Relaxed point defects in Mg4CdSe5 (P3m1)

Each is one defect in a periodic cell, named by the atoms that it adds and removes. Nearby atoms may have rearranged, and its site needn't be the most stable one. Unless it was free, the lattice is the bulk crystal's, which may come from another functional.

Bi in place of one Se atom (BiCd8Mg32Se39, charge -1), loosely relaxed in r2SCAN+rVV10:
80
Lattice="8.4631 0 0 4.2316 7.3293 0 0 0 34.205" pbc="T T T"
Mg 4.24 0.091 0.019
Mg 10.588 3.738 -0.001
Se 8.474 2.514 0.821
Se 6.353 6.187 0.818
Se 10.596 6.189 0.827
Se 4.242 2.533 0.856
Mg 4.219 2.475 3.4
Mg 8.452 2.467 3.373
Mg 6.333 6.134 3.37
Mg 10.572 6.135 3.377
Se 4.215 0.019 4.204
Se 8.449 0.021 4.209
Se 6.337 3.688 4.212
Se 10.557 3.689 4.214
Mg 0.019 0.025 6.77
Mg 4.249 0.027 6.766
Mg 2.131 3.692 6.777
Mg 6.368 3.691 6.774
Se 4.255 2.472 7.575
Se 8.486 2.47 7.576
Se 6.372 6.139 7.573
Se 10.601 6.141 7.574
Mg 8.463 2.423 10.149
Mg 6.353 6.095 10.145
Mg 10.575 6.096 10.147
Mg 4.231 2.427 10.152
Se 2.107 3.647 10.923
Se 6.345 3.647 10.923
Se 4.229 7.302 10.928
Se 8.458 7.31 10.945
Mg 2.128 3.653 13.509
Mg 6.375 3.653 13.508
Mg 4.259 7.294 13.515
Mg 8.486 7.31 13.54
Se 4.256 2.445 14.254
Se 8.487 2.415 14.264
Se 6.377 6.087 14.305
Se 10.61 6.09 14.293
Mg 4.227 2.423 16.843
Mg 8.454 2.348 16.857
Mg 6.354 6.036 16.919
Mg 10.585 6.04 16.901
Se 2.084 3.579 17.609
Se 6.352 3.574 17.632
Se 8.466 7.307 17.553
Se 4.231 7.248 17.651
Mg 4.263 0.027 20.146
Mg 6.41 3.527 20.249
Mg 10.491 3.535 20.222
Mg 4.25 7.259 20.282
Se 6.444 6.028 20.798
Se 10.547 6.021 20.827
Se 4.215 2.445 20.981
Se 8.458 2.315 21.123
Cd 6.721 6.174 23.422
Cd 10.547 5.87 23.488
Cd 4.076 2.604 23.699
Cd 8.075 1.77 24.023
Se 10.23 3.455 24.544
Se 4.452 0.135 24.56
Se 6.352 3.666 24.551
Bi 4.41 6.508 24.808
Mg 10.592 3.861 27.041
Mg 4.255 0.137 27.117
Mg 6.33 3.856 27.096
Mg 8.489 0.187 27.392
Se 4.226 2.605 27.93
Se 8.469 2.673 28.022
Se 6.43 6.262 28.092
Se 10.563 6.259 28.056
Cd 4.169 2.517 30.549
Cd 8.411 2.518 30.629
Cd 10.465 6.144 30.657
Cd 6.348 6.151 30.691
Se 8.42 0.062 31.61
Se 4.199 0.133 31.692
Se 6.294 3.711 31.66
Se 10.555 3.718 31.667
Mg 8.468 0.076 34.153
Mg 6.35 3.735 34.198

Bi in place of one Se atom (BiCd8Mg32Se39, charge +1), loosely relaxed in r2SCAN+rVV10:
80
Lattice="8.4631 0 0 4.2316 7.3293 0 0 0 34.205" pbc="T T T"
Mg 6.359 3.722 0.078
Mg 10.573 3.734 0.14
Mg 4.206 0.107 0.178
Se 8.467 2.46 0.76
Se 6.302 6.185 0.752
Se 10.606 6.216 0.755
Se 4.244 2.556 0.853
Mg 4.213 2.504 3.431
Mg 8.437 2.457 3.361
Mg 6.299 6.146 3.353
Mg 10.574 6.167 3.357
Se 4.195 0.027 4.096
Se 6.342 3.706 4.142
Se 10.53 3.716 4.114
Se 8.438 0.032 4.162
Mg 4.238 0.038 6.685
Mg 8.48 0.039 6.737
Mg 6.373 3.71 6.722
Mg 10.579 3.717 6.702
Se 4.245 2.49 7.456
Se 8.487 2.486 7.501
Se 6.374 6.153 7.502
Se 10.588 6.16 7.485
Mg 4.235 2.43 10.031
Mg 8.473 2.419 10.068
Mg 6.362 6.087 10.071
Mg 10.575 6.098 10.056
Se 2.12 3.647 10.845
Se 6.348 3.632 10.851
Se 4.233 7.296 10.857
Se 8.463 7.321 10.863
Mg 2.152 3.64 13.4
Mg 6.391 3.617 13.41
Mg 4.273 7.276 13.418
Mg 8.5 7.31 13.424
Se 4.266 2.433 14.239
Se 8.519 2.399 14.22
Se 6.4 6.061 14.226
Se 10.615 6.077 14.241
Mg 8.5 2.34 16.765
Mg 4.226 2.414 16.784
Mg 6.378 5.996 16.775
Mg 10.573 6.032 16.79
Se 6.386 3.543 17.619
Se 4.253 7.215 17.587
Se 8.454 7.291 17.576
Se 2.097 3.597 17.686
Mg 4.258 0.043 20.099
Mg 4.335 7.248 20.116
Mg 6.474 3.514 20.162
Mg 2.12 3.612 20.244
Se 6.47 5.995 20.878
Se 10.593 6.133 20.93
Se 4.284 2.466 21.032
Se 8.554 2.278 21.142
Cd 6.315 5.905 23.45
Cd 10.108 6.476 23.441
Cd 7.96 1.39 23.608
Cd 4.323 2.703 23.662
Se 6.689 3.457 24.618
Se 3.891 0.282 24.653
Se 10.877 4.294 24.721
Bi 4.261 6.402 25.292
Mg 4.152 0.159 27.239
Mg 6.414 3.645 27.177
Mg 10.578 3.866 27.3
Se 8.551 2.47 27.987
Se 4.224 2.602 27.999
Se 6.412 6.088 28.08
Se 10.371 6.232 28.244
Mg 12.648 7.304 28.508
Cd 4.222 2.535 30.631
Cd 8.502 2.635 30.652
Cd 6.457 6.065 30.777
Cd 10.305 6.103 30.914
Se 8.431 0.047 31.337
Se 6.354 3.655 31.684
Se 4.121 0.202 31.799
Se 2.153 3.687 31.754
Mg 8.461 0.065 34.062

Bi in place of one Se atom (BiCd8Mg32Se39, charge +3), loosely relaxed in r2SCAN+rVV10:
80
Lattice="8.4631 0 0 4.2316 7.3293 0 0 0 34.205" pbc="T T T"
Mg 8.582 0.216 0.1
Mg 6.388 3.842 0.097
Mg 4.244 0.194 0.211
Mg 2.234 3.704 0.589
Se 10.688 6.276 0.684
Se 8.463 2.608 0.809
Se 6.386 6.267 0.787
Se 4.419 2.569 0.943
Mg 8.425 2.545 3.439
Mg 6.352 6.21 3.418
Mg 4.338 2.532 3.548
Mg 10.632 6.236 3.472
Se 10.602 3.751 3.962
Se 4.254 0.06 4.076
Se 8.49 0.112 4.129
Se 6.389 3.811 4.206
Mg 10.607 3.743 6.639
Mg 4.265 0.063 6.697
Mg 8.501 0.089 6.744
Mg 6.394 3.773 6.798
Se 4.257 2.521 7.385
Se 8.523 2.537 7.44
Se 10.618 6.173 7.399
Se 6.389 6.222 7.479
Mg 4.215 2.453 9.979
Mg 8.476 2.458 10.019
Mg 10.569 6.115 9.989
Mg 6.352 6.131 10.05
Se 4.237 0.017 10.802
Se 8.441 0.004 10.779
Se 6.333 3.659 10.764
Se 10.579 3.678 10.79
Mg 6.351 3.63 13.317
Mg 2.124 3.658 13.333
Mg 4.234 7.297 13.326
Mg 8.476 7.321 13.353
Se 8.482 2.416 14.15
Se 6.358 6.076 14.149
Se 4.233 2.443 14.186
Se 10.591 6.092 14.2
Mg 8.439 2.307 16.66
Mg 4.16 2.371 16.7
Mg 6.307 5.964 16.665
Mg 10.532 6.006 16.715
Se 8.389 7.238 17.516
Se 6.326 3.509 17.558
Se 10.489 3.562 17.649
Se 4.207 7.198 17.596
Mg 6.397 3.466 20.043
Mg 8.401 7.271 19.99
Mg 4.219 7.286 20.084
Mg 2.061 3.556 20.154
Se 4.22 2.371 20.932
Se 6.343 5.939 20.893
Se 10.521 6.08 20.896
Se 8.459 2.291 21.25
Cd 6.861 5.377 23.288
Cd 10.051 6.442 23.368
Cd 4.065 2.509 23.485
Cd 7.794 1.389 23.646
Se 3.728 0.099 24.602
Se 10.647 4.094 24.588
Se 6.323 3.349 24.794
Bi 4.013 6.071 25.398
Mg 4.209 0.13 27.143
Mg 10.595 3.717 27.234
Mg 6.397 3.757 27.396
Se 10.798 6.322 27.599
Se 4.251 2.536 27.978
Se 6.381 6.244 28.066
Se 8.538 2.637 28.167
Mg 8.49 0.176 28.859
Cd 4.304 2.535 30.623
Cd 6.538 6.176 30.844
Cd 8.566 2.789 30.903
Se 8.491 0.125 31.411
Se 6.339 3.776 31.683
Se 4.295 0.18 31.767
Se 2.31 3.43 32.027
Cd 10.574 5.971 32.03

Bi in place of one Se atom (BiCd8Mg32Se39, charge +2, atomic moments summing to 0.7 μB), loosely relaxed in r2SCAN+rVV10:
80
Lattice="8.4631 0 0 4.2316 7.3293 0 0 0 34.205" pbc="T T T"
Mg 6.363 3.719 0.109
Mg 4.225 0.095 0.18
Mg 10.585 3.738 0.157
Se 6.325 6.181 0.742
Se 10.615 6.21 0.75
Se 4.248 2.542 0.826
Se 8.478 2.477 0.756
Mg 4.22 2.491 3.427
Mg 8.448 2.46 3.376
Mg 6.314 6.142 3.365
Mg 10.583 6.16 3.371
Se 4.207 0.021 4.084
Se 8.449 0.029 4.142
Se 6.344 3.701 4.122
Se 10.546 3.709 4.1
Mg 0.023 0.034 6.729
Mg 4.246 0.032 6.682
Mg 6.374 3.704 6.715
Mg 10.59 3.71 6.697
Se 4.252 2.483 7.445
Se 8.492 2.483 7.481
Se 6.379 6.148 7.485
Se 10.596 6.154 7.469
Mg 4.228 2.426 10.023
Mg 10.569 6.095 10.043
Mg 8.466 2.419 10.053
Mg 6.354 6.085 10.059
Se 2.114 3.647 10.833
Se 6.341 3.632 10.838
Se 4.227 7.298 10.843
Se 8.458 7.318 10.853
Mg 2.139 3.645 13.385
Mg 6.376 3.623 13.394
Mg 4.259 7.285 13.4
Mg 8.486 7.314 13.413
Se 4.253 2.438 14.236
Se 8.504 2.408 14.215
Se 6.384 6.067 14.219
Se 10.605 6.084 14.237
Mg 8.486 2.346 16.744
Mg 4.212 2.412 16.769
Mg 6.358 5.998 16.751
Mg 10.564 6.035 16.771
Se 6.372 3.547 17.627
Se 4.24 7.224 17.601
Se 8.437 7.284 17.578
Se 2.082 3.6 17.692
Mg 4.231 0.023 20.078
Mg 6.454 3.504 20.144
Mg 4.298 7.28 20.106
Mg 2.108 3.61 20.224
Se 6.422 5.991 20.907
Se 10.574 6.133 20.941
Se 4.265 2.445 21.02
Se 8.535 2.294 21.192
Cd 6.541 5.787 23.441
Cd 10.082 6.469 23.427
Cd 7.933 1.406 23.622
Cd 4.242 2.663 23.609
Se 3.87 0.253 24.692
Se 6.58 3.429 24.69
Se 10.848 4.279 24.714
Bi 4.264 6.307 25.31
Mg 4.174 0.145 27.287
Mg 6.407 3.644 27.27
Mg 10.595 3.839 27.316
Se 8.559 2.471 27.973
Se 4.226 2.583 28.013
Se 6.396 6.106 28.072
Se 10.499 6.263 28.132
Mg 8.482 0.035 28.702
Cd 4.203 2.525 30.657
Cd 8.5 2.67 30.679
Cd 6.454 6.051 30.83
Cd 10.358 6.118 30.869
Se 8.452 0.078 31.368
Se 6.338 3.642 31.687
Se 2.155 3.717 31.738
Se 4.157 0.171 31.761
Mg 8.473 0.071 34.156

Bi in place of one Se atom (BiCd18Mg72Se89, atomic moments summing to 0.7 μB), relaxed in r2SCAN+rVV10:
180
Lattice="12.6947 0 0 6.3473 10.9939 0 0 0 34.205" pbc="T T T"
Mg 4.246 0.01 0.028
Mg 8.458 0.008 0.024
Mg 2.13 3.674 0.028
Mg 10.573 3.673 0.03
Mg 4.234 7.323 0.024
Mg 8.467 7.323 0.03
Se 8.458 2.45 0.809
Se 12.699 2.444 0.79
Se 4.244 2.452 0.812
Se 6.35 6.102 0.809
Se 10.591 6.116 0.812
Se 14.807 6.116 0.811
Se 8.465 9.778 0.79
Se 12.699 9.767 0.811
Se 16.932 9.777 0.789
Mg 4.236 2.446 3.377
Mg 8.459 2.445 3.376
Mg 12.695 2.44 3.361
Mg 6.347 6.104 3.376
Mg 10.582 6.11 3.377
Mg 14.807 6.11 3.377
Mg 8.461 9.774 3.361
Mg 12.695 9.769 3.377
Mg 16.927 9.773 3.36
Se -0.001 -0.001 4.164
Se 4.229 -0.001 4.167
Se 8.465 -0.001 4.167
Se 6.348 3.665 4.182
Se 10.581 3.663 4.166
Se 14.808 3.664 4.166
Se 8.462 7.332 4.166
Se 12.695 7.33 4.182
Se 16.926 7.332 4.167
Mg 0.001 0.001 6.733
Mg 4.23 0 6.735
Mg 8.466 0 6.735
Mg 2.115 3.665 6.734
Mg 6.348 3.666 6.747
Mg 10.581 3.664 6.734
Mg 4.232 7.333 6.735
Mg 8.464 7.332 6.734
Mg 12.695 7.33 6.747
Se 4.23 2.442 7.536
Se 8.467 2.442 7.537
Se 12.695 2.443 7.538
Se 6.348 6.112 7.537
Se 10.577 6.107 7.538
Se 14.814 6.107 7.538
Se 8.462 9.774 7.539
Se 12.695 9.776 7.538
Se 16.929 9.774 7.538
Mg 4.222 2.437 10.103
Mg 8.46 2.437 10.104
Mg 12.688 2.436 10.106
Mg 6.341 6.106 10.104
Mg 10.57 6.101 10.106
Mg 14.806 6.102 10.105
Mg 8.455 9.768 10.107
Mg 12.688 9.77 10.106
Mg 16.922 9.769 10.106
Se 6.34 3.659 10.896
Se 10.573 3.658 10.909
Se 14.803 3.659 10.908
Se 8.456 7.326 10.91
Se 12.688 7.324 10.899
Se 16.92 7.326 10.908
Se 10.571 10.988 10.908
Se 14.805 10.989 10.908
Se 19.036 10.989 10.914
Mg 6.339 3.658 13.461
Mg 10.573 3.658 13.476
Mg 14.802 3.657 13.475
Mg 8.456 7.326 13.477
Mg 12.688 7.324 13.464
Mg 16.918 7.326 13.475
Mg 10.569 10.989 13.475
Mg 14.805 10.988 13.475
Mg 19.035 10.988 13.482
Se 4.227 2.439 14.276
Se 8.451 2.439 14.27
Se 12.688 2.437 14.282
Se 6.339 6.097 14.269
Se 10.575 6.103 14.269
Se 14.801 6.102 14.27
Se 8.456 9.767 14.283
Se 12.686 9.765 14.269
Se 16.918 9.767 14.284
Mg 4.22 2.433 16.842
Mg 8.435 2.435 16.834
Mg 6.329 6.081 16.832
Mg 10.569 6.096 16.833
Mg 14.789 6.093 16.834
Mg 12.675 9.756 16.833
Mg 12.679 2.431 16.85
Mg 8.448 9.758 16.851
Mg 16.908 9.759 16.851
Se 10.552 3.654 17.626
Se 14.8 3.654 17.642
Se 8.444 7.303 17.624
Se 16.91 7.304 17.631
Se 10.568 10.984 17.643
Se 14.783 10.986 17.633
Se 19.026 10.981 17.642
Se 6.329 3.65 17.671
Se 12.681 7.318 17.652
Mg 0.005 0.005 20.212
Mg 8.418 0.009 20.196
Mg 6.328 3.651 20.245
Mg 10.547 3.662 20.19
Mg 14.808 3.666 20.21
Mg 4.22 7.283 20.192
Mg 8.447 7.293 20.186
Mg 12.688 7.324 20.222
Mg 10.584 10.988 20.21
Se 12.672 2.464 20.944
Se 8.47 9.737 20.933
Se 16.897 9.753 20.888
Se 4.21 2.428 21.025
Se 8.45 2.435 21.03
Se 6.335 6.096 21.031
Se 10.569 6.099 20.995
Se 14.8 6.1 21.027
Se 12.684 9.764 21.032
Cd 16.831 9.691 23.492
Cd 12.524 2.411 23.585
Cd 10.589 6.096 23.639
Cd 8.364 9.595 23.564
Cd 4.14 2.385 23.683
Cd 8.426 2.428 23.688
Cd 6.319 6.062 23.69
Cd 14.787 6.055 23.684
Cd 12.645 9.773 23.69
Se 6.273 3.607 24.636
Se 14.705 3.611 24.624
Se 12.69 7.324 24.639
Se 16.904 7.318 24.64
Se 10.471 10.918 24.618
Se 14.812 10.964 24.635
Se 10.506 3.701 24.665
Se 8.466 7.221 24.666
Bi 19.017 10.956 24.909
Mg 8.473 -0.001 27.222
Mg 6.34 3.663 27.207
Mg 10.582 3.667 27.233
Mg 14.799 3.663 27.198
Mg 8.464 7.338 27.233
Mg 12.694 7.331 27.215
Mg 16.928 7.344 27.225
Mg 10.567 10.989 27.197
Mg 0.016 0.014 27.729
Se 4.221 2.438 27.987
Se 8.459 2.443 27.999
Se 6.343 6.109 27.999
Se 10.583 6.114 28.014
Se 14.814 6.108 27.991
Se 12.693 9.78 27.987
Se 12.696 2.528 28.136
Se 8.533 9.738 28.136
Se 16.875 9.748 28.118
Cd 4.219 2.433 30.637
Cd 8.45 2.434 30.65
Cd 6.335 6.098 30.65
Cd 14.793 6.095 30.639
Cd 12.677 9.761 30.636
Cd 10.576 6.103 30.654
Cd 12.683 2.497 30.784
Cd 8.506 9.732 30.784
Cd 16.861 9.733 30.774
Se 6.335 3.656 31.619
Se 12.692 7.328 31.626
Se 19.032 10.987 31.612
Se 4.261 0.018 31.668
Se 8.415 0.013 31.663
Se 2.147 3.678 31.668
Se 10.532 3.68 31.671
Se 4.22 7.279 31.663
Se 8.454 7.278 31.672
Mg 0.003 0.004 34.188
Mg 6.351 3.668 34.191
Mg 12.699 7.333 34.201
